Relaxed structures: Fm-3m Cu(100) on Pm-3m NbRh3(110)

10 cells of Cu(100) on 3 of NbRh3(110), with [01-3] along [1-10]; the film is strained by +2.6% and −3.3% in the plane and +0.8% along its normal. The learned potential PET-MAD placed the film on the substrate, for up to three pairs of terminations. DFT then relaxed up to 6 Å on each side of the interface, with the rest of the substrate held and the rest of the film rigid, and the same atoms of each slab alone.

The interface (Cu70Nb15Rh45), relaxed in r2SCAN+rVV10:
130
Lattice="0 5.4584 0 -11.579 0 0 0 0 38.4" pbc="T T F"
Rh -7.721 5.45 6.892
Rh -3.862 5.45 6.892
Rh -0.002 5.45 6.892
Nb -7.72 2.726 6.974
Nb -3.86 2.726 6.974
Nb 0 2.726 6.974
Rh -9.649 1.375 8.072
Rh -5.789 1.375 8.072
Rh -1.93 1.375 8.072
Rh -9.651 4.073 8.071
Rh -5.791 4.073 8.071
Rh -1.931 4.073 8.071
Nb -7.72 0 9.499
Nb -3.861 0 9.499
Nb -0.001 0 9.499
Rh -7.72 2.725 9.49
Rh -3.86 2.725 9.49
Rh -0.001 2.725 9.49
Rh -9.649 1.361 10.864
Rh -5.79 1.361 10.864
Rh -1.93 1.361 10.864
Rh -9.649 4.092 10.865
Rh -5.789 4.092 10.865
Rh -1.929 4.092 10.865
Rh -7.719 0 12.23
Rh -3.86 0 12.23
Rh 0 0 12.23
Nb -7.719 2.729 12.23
Nb -3.86 2.729 12.23
Nb 0 2.729 12.23
Rh -9.649 1.365 13.594
Rh -5.79 1.365 13.594
Rh -1.93 1.365 13.594
Rh -9.649 4.094 13.594
Rh -5.79 4.094 13.594
Rh -1.93 4.094 13.594
Rh -3.853 2.731 14.939
Nb -3.855 0.003 14.961
Rh -11.572 2.728 14.963
Rh -7.731 2.728 14.954
Nb -11.572 5.453 14.995
Nb -7.734 5.457 14.989
Rh -9.661 1.371 16.316
Rh -5.799 1.366 16.253
Rh -1.908 1.37 16.279
Rh -9.661 4.086 16.302
Rh -5.794 4.091 16.281
Rh -1.915 4.09 16.29
Rh -7.701 0.021 17.633
Rh -3.863 0.021 17.563
Nb -3.877 2.713 17.704
Rh -0.011 5.417 17.684
Nb -0.007 2.695 17.833
Nb -7.69 2.785 17.804
Rh -1.976 1.191 18.924
Rh -5.77 1.479 18.915
Rh -9.611 1.342 18.975
Rh -2.109 3.975 18.973
Rh -9.629 4.115 18.96
Rh -5.66 4.225 18.952
Cu -11.547 1.011 20.639
Cu -7.714 1.745 20.673
Cu -4.417 2.93 20.731
Cu -0.419 4.07 20.739
Cu -7.253 4.096 20.77
Cu -3.224 5.253 20.832
Cu -2.102 2.196 21.046
Cu -9.946 2.847 21.033
Cu -5.564 0.55 21.077
Cu -9.31 5.338 21.066
Cu -1.476 0.291 22.576
Cu -6.182 2.449 22.581
Cu -7.357 0.254 22.694
Cu -3.833 1.381 22.666
Cu -0.322 2.476 22.704
Cu -2.687 3.647 22.741
Cu -4.956 4.526 22.721
Cu -8.474 3.539 22.792
Cu -10.8 4.652 22.779
Cu -9.629 1.374 22.856
Cu -5.574 0.815 24.443
Cu -11.395 0.827 24.512
Cu -7.849 1.904 24.508
Cu -2.094 1.913 24.453
Cu -10.224 3.014 24.543
Cu -4.407 2.978 24.503
Cu -6.707 4.081 24.482
Cu -0.963 4.115 24.49
Cu -9.035 5.181 24.541
Cu -3.262 5.217 24.5
Cu -7.309 0.276 26.286
Cu -1.52 0.276 26.286
Cu -9.625 1.367 26.286
Cu -3.835 1.367 26.286
Cu -6.151 2.459 26.286
Cu -0.362 2.459 26.286
Cu -8.467 3.551 26.286
Cu -2.677 3.551 26.286
Cu -10.783 4.642 26.286
Cu -4.993 4.642 26.286
Cu -11.361 0.822 28.053
Cu -5.572 0.822 28.053
Cu -7.887 1.914 28.053
Cu -2.098 1.914 28.053
Cu -10.203 3.006 28.053
Cu -4.414 3.006 28.053
Cu -6.729 4.097 28.053
Cu -0.94 4.097 28.053
Cu -9.045 5.189 28.053
Cu -3.256 5.189 28.053
Cu -7.312 0.274 29.843
Cu -1.522 0.274 29.843
Cu -9.627 1.366 29.843
Cu -3.838 1.366 29.843
Cu -6.154 2.458 29.843
Cu -0.364 2.458 29.843
Cu -8.47 3.549 29.843
Cu -2.68 3.549 29.843
Cu -10.785 4.641 29.843
Cu -4.996 4.641 29.843
Cu -11.364 0.819 31.574
Cu -5.574 0.819 31.574
Cu -7.89 1.911 31.574
Cu -2.101 1.911 31.574
Cu -10.206 3.003 31.574
Cu -4.416 3.003 31.574
Cu -6.732 4.094 31.574
Cu -0.943 4.094 31.574
Cu -9.048 5.186 31.574
Cu -3.259 5.186 31.574

The strained slab of Fm-3m Cu(100) alone (Cu70), relaxed in r2SCAN+rVV10:
70
Lattice="0 5.4584 0 -11.579 0 0 0 0 24" pbc="T T F"
Cu -11.364 0.821 6.683
Cu -5.569 0.819 6.684
Cu -7.884 1.91 6.683
Cu -2.101 1.913 6.684
Cu -10.201 3.002 6.683
Cu -4.416 3.004 6.685
Cu -6.731 4.096 6.684
Cu -0.939 4.094 6.684
Cu -9.047 5.188 6.683
Cu -3.254 5.186 6.685
Cu -7.309 0.275 8.423
Cu -1.519 0.275 8.423
Cu -9.624 1.366 8.423
Cu -3.835 1.366 8.425
Cu -6.151 2.457 8.423
Cu -0.36 2.458 8.423
Cu -8.466 3.549 8.422
Cu -2.676 3.549 8.425
Cu -10.782 4.641 8.422
Cu -4.993 4.641 8.425
Cu -11.36 0.82 10.215
Cu -5.572 0.821 10.216
Cu -7.888 1.912 10.215
Cu -2.097 1.912 10.216
Cu -10.203 3.004 10.215
Cu -4.413 3.004 10.216
Cu -6.729 4.095 10.215
Cu -0.939 4.096 10.215
Cu -9.045 5.187 10.215
Cu -3.255 5.187 10.216
Cu -7.307 0.275 12.001
Cu -1.518 0.275 12.001
Cu -9.623 1.366 12.001
Cu -3.834 1.366 12.001
Cu -6.15 2.458 12.001
Cu -0.36 2.458 12.001
Cu -8.465 3.55 12.001
Cu -2.676 3.55 12.001
Cu -10.781 4.641 12.001
Cu -4.992 4.641 12.001
Cu -11.359 0.821 13.769
Cu -5.57 0.821 13.769
Cu -7.886 1.913 13.769
Cu -2.096 1.913 13.769
Cu -10.201 3.005 13.769
Cu -4.412 3.005 13.769
Cu -6.728 4.096 13.769
Cu -0.938 4.096 13.769
Cu -9.044 5.188 13.769
Cu -3.254 5.188 13.769
Cu -7.31 0.274 15.558
Cu -1.521 0.274 15.558
Cu -9.626 1.365 15.558
Cu -3.836 1.365 15.558
Cu -6.152 2.457 15.558
Cu -0.363 2.457 15.558
Cu -8.468 3.549 15.558
Cu -2.679 3.549 15.558
Cu -10.784 4.64 15.558
Cu -4.994 4.64 15.558
Cu -11.362 0.819 17.29
Cu -5.573 0.819 17.29
Cu -7.889 1.91 17.29
Cu -2.099 1.91 17.29
Cu -10.204 3.002 17.29
Cu -4.415 3.002 17.29
Cu -6.731 4.094 17.29
Cu -0.941 4.094 17.29
Cu -9.046 5.185 17.29
Cu -3.257 5.185 17.29

The interface (Cu70Nb15Rh45), relaxed in r2SCAN+rVV10:
130
Lattice="0 5.4584 0 -11.579 0 0 0 0 38.4" pbc="T T F"
Rh -9.648 1.336 6.884
Rh -5.788 1.336 6.884
Rh -1.929 1.336 6.884
Rh -9.646 4.115 6.885
Rh -5.787 4.115 6.885
Rh -1.927 4.115 6.885
Nb -7.719 0.002 8.069
Nb -3.859 0.002 8.069
Nb 0 0.002 8.069
Rh -7.719 2.73 8.175
Rh -3.859 2.73 8.175
Rh 0.001 2.73 8.175
Rh -9.649 1.363 9.499
Rh -5.789 1.363 9.499
Rh -1.929 1.363 9.499
Rh -9.65 4.095 9.5
Rh -5.79 4.095 9.5
Rh -1.93 4.095 9.5
Nb -7.719 2.732 10.827
Nb -3.86 2.732 10.827
Nb 0 2.732 10.827
Rh -7.719 0 10.861
Rh -3.859 0 10.861
Rh 0 0 10.861
Rh -9.649 1.365 12.198
Rh -5.79 1.365 12.198
Rh -1.93 1.365 12.198
Rh -9.649 4.094 12.198
Rh -5.79 4.094 12.198
Rh -1.93 4.094 12.198
Nb -7.719 0 13.563
Nb -3.86 0 13.563
Nb 0 0 13.563
Rh -7.719 2.729 13.563
Rh -3.86 2.729 13.563
Rh 0 2.729 13.563
Rh -5.812 1.37 14.931
Rh -1.909 1.363 14.922
Rh -5.812 4.093 14.918
Rh -1.911 4.087 14.924
Rh -9.652 1.361 14.954
Rh -9.648 4.092 14.955
Rh -3.864 5.454 16.218
Nb -11.536 2.725 16.318
Nb -7.762 2.72 16.305
Nb -3.86 2.722 16.273
Rh -11.555 5.457 16.309
Rh -7.746 5.454 16.308
Rh -1.94 1.343 17.637
Rh -5.779 4.095 17.632
Rh -1.94 4.074 17.648
Rh -5.781 1.377 17.683
Rh -9.653 1.35 17.836
Rh -9.663 4.087 17.83
Nb -3.844 5.448 18.78
Nb -7.609 0.037 18.872
Nb -0.105 5.374 18.883
Rh -3.836 2.733 18.959
Rh -0.149 2.699 19.014
Rh -7.636 2.789 19.014
Cu -5.538 3.914 20.298
Cu -5.66 1.355 20.439
Cu -2.206 1.502 20.382
Cu -1.87 4.02 20.495
Cu -9.867 3.099 20.551
Cu -9.659 5.454 20.613
Cu -0.023 1.217 21.093
Cu -8.05 1.653 21.123
Cu -7.617 4.264 21.171
Cu -3.797 5.308 21.233
Cu -11.215 4.673 22.488
Cu -1.89 0.336 22.606
Cu -4.34 1.545 22.699
Cu -6.561 2.554 22.719
Cu -0.941 2.659 22.658
Cu -3.163 3.596 22.683
Cu -5.573 4.776 22.693
Cu -10.012 1.433 22.759
Cu -9.011 3.603 22.867
Cu -7.8 0.323 22.974
Cu -0.268 0.898 24.435
Cu -3.722 5.29 24.44
Cu -6.012 0.926 24.537
Cu -2.563 1.986 24.481
Cu -10.762 3.089 24.493
Cu -4.869 3.122 24.505
Cu -1.433 4.208 24.486
Cu -8.376 2.006 24.578
Cu -7.181 4.144 24.569
Cu -9.593 5.258 24.556
Cu -7.794 0.362 26.301
Cu -2.004 0.362 26.301
Cu -10.11 1.454 26.301
Cu -4.32 1.454 26.301
Cu -6.636 2.545 26.301
Cu -0.846 2.545 26.301
Cu -8.952 3.637 26.301
Cu -3.162 3.637 26.301
Cu -11.267 4.729 26.301
Cu -5.478 4.729 26.301
Cu -6.056 0.908 28.069
Cu -0.267 0.908 28.069
Cu -8.372 2 28.069
Cu -2.582 2 28.069
Cu -10.688 3.092 28.069
Cu -4.898 3.092 28.069
Cu -7.214 4.184 28.069
Cu -1.425 4.184 28.069
Cu -9.53 5.275 28.069
Cu -3.74 5.275 28.069
Cu -7.796 0.361 29.858
Cu -2.007 0.361 29.858
Cu -10.112 1.452 29.858
Cu -4.323 1.452 29.858
Cu -6.639 2.544 29.858
Cu -0.849 2.544 29.858
Cu -8.954 3.636 29.858
Cu -3.165 3.636 29.858
Cu -11.27 4.727 29.858
Cu -5.481 4.727 29.858
Cu -6.059 0.906 31.589
Cu -0.269 0.906 31.589
Cu -8.375 1.997 31.589
Cu -2.585 1.997 31.589
Cu -10.691 3.089 31.589
Cu -4.901 3.089 31.589
Cu -7.217 4.181 31.589
Cu -1.427 4.181 31.589
Cu -9.533 5.272 31.589
Cu -3.743 5.272 31.589

The interface (Cu70Nb15Rh45), relaxed in r2SCAN+rVV10:
130
Lattice="0 5.4584 0 -11.579 0 0 0 0 38.4" pbc="T T F"
Rh -9.643 4.482 6.54
Rh -5.784 4.482 6.54
Rh -1.924 4.482 6.54
Nb -7.72 0.073 7.769
Nb -3.86 0.073 7.769
Nb 0 0.073 7.769
Rh -7.719 2.753 7.78
Rh -3.86 2.753 7.78
Rh 0 2.753 7.78
Rh -9.65 1.392 9.089
Rh -5.79 1.392 9.089
Rh -1.931 1.392 9.089
Rh -9.648 4.101 9.101
Rh -5.789 4.101 9.101
Rh -1.929 4.101 9.101
Rh -7.719 0.003 10.45
Rh -3.86 0.003 10.45
Rh 0 0.003 10.45
Nb -7.721 2.731 10.419
Nb -3.861 2.731 10.419
Nb -0.001 2.731 10.419
Rh -9.649 1.357 11.815
Rh -5.789 1.357 11.815
Rh -1.929 1.357 11.815
Rh -9.65 4.09 11.808
Rh -5.79 4.09 11.808
Rh -1.93 4.09 11.808
Nb -7.719 0 13.16
Nb -3.86 0 13.16
Nb 0 0 13.16
Rh -7.719 2.729 13.16
Rh -3.86 2.729 13.16
Rh 0 2.729 13.16
Rh -9.648 1.365 14.531
Rh -5.766 1.372 14.543
Rh -1.948 1.356 14.496
Rh -9.637 4.106 14.486
Rh -5.786 4.104 14.51
Rh -1.946 4.089 14.537
Rh -7.695 0.036 15.905
Rh -3.872 0.017 15.928
Nb -11.566 2.693 15.871
Nb -7.738 2.707 15.881
Nb -3.866 2.762 15.921
Rh -0.015 5.447 15.873
Rh -1.934 1.375 17.143
Rh -9.649 4.041 17.105
Rh -5.833 4.167 17.175
Rh -9.63 1.293 17.282
Rh -1.977 4.086 17.294
Rh -5.69 1.456 17.39
Rh -7.781 2.822 18.509
Rh -0.001 2.784 18.485
Nb -7.546 0.128 18.702
Nb -0.189 0.233 18.67
Nb -3.841 5.301 18.7
Rh -3.394 2.309 19.034
Rh -5.562 3.441 19.564
Rh -9.686 4.559 19.601
Cu -9.654 1.765 19.889
Rh -1.698 4.105 19.992
Cu -2.352 0.877 21.017
Cu -0.221 2.247 21.001
Cu -4.801 1.558 21.12
Cu -7.309 2.554 21.167
Cu -3.804 3.933 21.252
Cu -6.152 5.002 21.265
Cu -11.47 5.19 21.343
Cu -8.433 0.374 21.414
Cu -9.571 3.499 21.674
Cu -1.915 4.384 22.788
Cu -4.247 0.023 23.008
Cu -3.105 2.219 22.964
Cu -5.442 3.235 22.953
Cu -6.566 1.069 23.065
Cu -0.839 1.099 23.096
Cu -7.714 4.259 23.11
Cu -8.837 2.019 23.238
Cu -11.327 3.254 23.176
Cu -10.055 5.404 23.22
Cu -2.551 0.505 24.812
Cu -4.819 1.621 24.826
Cu -1.449 2.716 24.846
Cu -3.685 3.805 24.789
Cu -5.961 4.869 24.828
Cu -8.273 0.452 24.919
Cu -10.674 1.597 24.889
Cu -7.114 2.682 24.889
Cu -9.48 3.747 24.883
Cu -0.275 4.887 24.875
Cu -6.585 1.048 26.647
Cu -0.796 1.048 26.647
Cu -8.901 2.14 26.647
Cu -3.111 2.14 26.647
Cu -11.217 3.231 26.647
Cu -5.427 3.231 26.647
Cu -7.743 4.323 26.647
Cu -1.954 4.323 26.647
Cu -10.059 5.415 26.647
Cu -4.269 5.415 26.647
Cu -8.321 0.503 28.415
Cu -2.532 0.503 28.415
Cu -10.637 1.595 28.415
Cu -4.848 1.595 28.415
Cu -7.163 2.686 28.415
Cu -1.374 2.686 28.415
Cu -9.479 3.778 28.415
Cu -3.69 3.778 28.415
Cu -6.005 4.87 28.415
Cu -0.216 4.87 28.415
Cu -6.588 1.047 30.204
Cu -0.798 1.047 30.204
Cu -8.904 2.138 30.204
Cu -3.114 2.138 30.204
Cu -11.219 3.23 30.204
Cu -5.43 3.23 30.204
Cu -7.746 4.322 30.204
Cu -1.956 4.322 30.204
Cu -10.062 5.413 30.204
Cu -4.272 5.413 30.204
Cu -8.324 0.5 31.935
Cu -2.534 0.5 31.935
Cu -10.64 1.592 31.935
Cu -4.85 1.592 31.935
Cu -7.166 2.683 31.935
Cu -1.377 2.683 31.935
Cu -9.482 3.775 31.935
Cu -3.692 3.775 31.935
Cu -6.008 4.867 31.935
Cu -0.219 4.867 31.935
